Relaxed structures from a DFT study of the etch step (*O)2SiF2 + F(g) → (*O)SiF3 + *O• (F• breaking the Si-O back bond, from the Si side) on amorphous SiO2 with 4.1 F per nm²

They can include metastable forms and reference structures, such as a clean host or a free molecule. Learned potentials proposed many of the starting structures, and made any amorphous part.

A slab (F7H6O54Si29, net moment 1 μB), relaxed in r2SCAN+rVV10 with the first 34 atoms held:
96
Lattice="12.0481 0 0 -0.1842 12.0409 0 0 0 25" pbc="T T F"
H 6.495 8.504 6
H 1.397 2.37 6.221
H 5.891 4.253 6.189
H 11.44 11.547 6.235
O 0.269 11.591 6.618
O 0.771 2.226 6.933
O 8.161 3.645 7.092
H 10.633 4.226 7.212
Si 6.606 3.958 7.436
Si 6.571 8.685 7.449
Si 0.771 0.764 7.654
O 7.192 10.182 7.744
H 2.94 4.14 7.884
Si 9.444 3.98 8.027
O 5.941 2.668 8.148
O 7.549 7.546 8.092
O 5.076 8.57 8.086
O 2.237 0.405 8.21
O 6.488 5.182 8.481
O 9.145 0.083 8.704
O 11.695 0.874 8.784
O 9.067 5.368 8.81
O 3.884 10.753 8.875
O 9.703 2.679 8.951
Si 7.654 6.183 8.968
Si 7.948 10.878 9.001
Si 3.326 0.06 9.347
Si 10.2 1.178 9.301
Si 4.285 9.267 9.312
O 8.806 9.659 9.647
O 2.968 8.441 9.835
O 6.863 11.426 10.101
O 5.329 9.28 10.562
O 2.308 11.819 10.685
Si 3.013 4.297 9.33
O 3.01 5.892 9.467
O 4.47 1.164 9.659
Si 5.359 2.515 9.661
O 4.383 3.748 9.988
O 1.805 3.591 10.148
O 7.305 6.457 10.518
Si 2.848 7.024 10.577
O 6.538 2.621 10.781
O 10.347 1.101 10.902
Si 9.181 9.481 11.223
O 1.405 6.794 11.285
O 10.66 10.021 11.501
O 11.738 3.283 11.553
O 4.128 7.036 11.586
Si 1.307 3.314 11.668
O 9.005 7.964 11.738
Si 7.101 11.497 11.709
O 9.047 3.185 11.757
Si 10.459 2.37 11.912
Si 4.97 8.399 11.921
Si 7.613 2.445 11.978
Si 7.662 7.083 11.955
Si 2 0.288 12.134
O 7.958 0.871 12.055
O 8.144 10.349 12.099
O 1.962 1.921 12.212
O 0.313 11.818 12.345
O 6.405 7.951 12.521
O 1.715 4.577 12.634
Si 1.182 6.116 12.748
O 5.847 11.363 12.73
Si 11.409 10.612 12.804
O 3.998 9.262 12.876
O 7.983 5.922 13.025
O 0.232 9.361 13.341
O 2.738 11.611 13.258
O 10.721 1.836 13.403
O 11.713 6.098 13.35
O 7.096 2.815 13.472
O 1.925 7.185 13.733
O 10.359 11.261 13.874
Si 3.354 10.28 13.962
Si 1.133 8.48 14.362
Si 5.894 11.388 14.373
Si 10.264 0.715 14.461
Si 8.543 5.675 14.503
F 9.178 4.235 14.581
O 8.739 1.062 14.848
Si 7.373 1.927 14.816
O 6.186 0.844 14.932
Si 11.298 6.491 14.889
O 9.701 6.714 14.917
O 2.271 9.496 14.885
F 7.116 10.524 14.854
O 4.54 10.75 14.94
O 0.06 7.809 15.386
F 7.352 5.771 15.521
F 11.141 0.862 15.754
F 11.681 5.295 15.831
F 7.293 2.884 16.049
F 8.127 6.339 17.594

A slab (F7H6O54Si29, net moment 1 μB), relaxed in r2SCAN+rVV10 with the first 34 atoms held:
96
Lattice="12.0481 0 0 -0.1842 12.0409 0 0 0 25" pbc="T T F"
H 6.495 8.504 6
H 1.397 2.37 6.221
H 5.891 4.253 6.189
H 11.44 11.547 6.236
O 0.269 11.59 6.618
O 0.771 2.226 6.933
O 8.161 3.645 7.092
H 10.634 4.226 7.212
Si 6.606 3.958 7.436
Si 6.571 8.685 7.449
Si 0.771 0.764 7.654
O 7.192 10.182 7.744
H 2.94 4.14 7.884
Si 9.444 3.98 8.027
O 5.941 2.668 8.148
O 7.549 7.546 8.092
O 5.076 8.57 8.086
O 2.237 0.405 8.21
O 6.488 5.182 8.481
O 9.145 0.083 8.704
O 11.695 0.874 8.784
O 9.067 5.368 8.81
O 3.884 10.753 8.875
O 9.703 2.679 8.951
Si 7.654 6.183 8.968
Si 7.948 10.878 9
Si 3.326 0.06 9.346
Si 10.2 1.178 9.301
Si 4.285 9.267 9.312
O 8.806 9.659 9.647
O 2.968 8.441 9.835
O 6.863 11.426 10.101
O 5.329 9.28 10.562
O 2.308 11.819 10.685
Si 3.013 4.301 9.331
O 3.008 5.896 9.473
O 4.47 1.165 9.66
Si 5.359 2.517 9.663
O 4.383 3.751 9.986
O 1.805 3.6 10.154
O 7.301 6.469 10.507
Si 2.833 7.027 10.581
O 6.531 2.627 10.792
O 10.348 1.101 10.902
Si 9.175 9.465 11.228
O 1.381 6.797 11.277
O 11.724 3.292 11.532
O 10.661 9.981 11.521
O 4.106 7.046 11.599
O 9.047 3.204 11.745
Si 1.291 3.324 11.668
Si 7.111 11.508 11.709
O 8.98 7.951 11.754
Si 10.453 2.378 11.901
Si 4.952 8.407 11.923
O 7.973 0.882 12.042
Si 7.617 2.457 11.981
Si 7.624 7.083 11.957
Si 1.991 0.29 12.132
O 8.147 10.352 12.098
O 1.933 1.923 12.211
O 0.313 11.79 12.341
O 6.387 7.965 12.526
O 1.667 4.59 12.643
Si 1.149 6.136 12.748
O 5.863 11.389 12.741
Si 11.409 10.591 12.817
O 3.996 9.292 12.871
O 7.806 5.843 13.025
O 2.735 11.632 13.264
O 10.714 1.852 13.396
O 11.682 6.159 13.368
O 0.218 9.349 13.397
O 7.139 2.819 13.485
O 1.937 7.194 13.709
O 10.357 11.263 13.87
Si 3.364 10.305 13.965
Si 1.165 8.475 14.385
Si 5.91 11.413 14.385
Si 10.279 0.719 14.455
Si 7.401 1.94 14.829
O 8.76 1.06 14.863
Si 11.281 6.535 14.911
O 2.296 9.504 14.89
F 7.129 10.544 14.865
O 4.55 10.779 14.941
O 6.207 0.865 14.958
O 9.734 6.939 15.01
F 7.223 7.509 15.161
O 0.155 7.77 15.445
F 11.179 0.87 15.731
F 11.541 5.276 15.814
F 7.373 2.917 16.046
Si 8.474 7.068 15.989
F 8.165 5.707 16.688
F 8.747 8.148 17.087
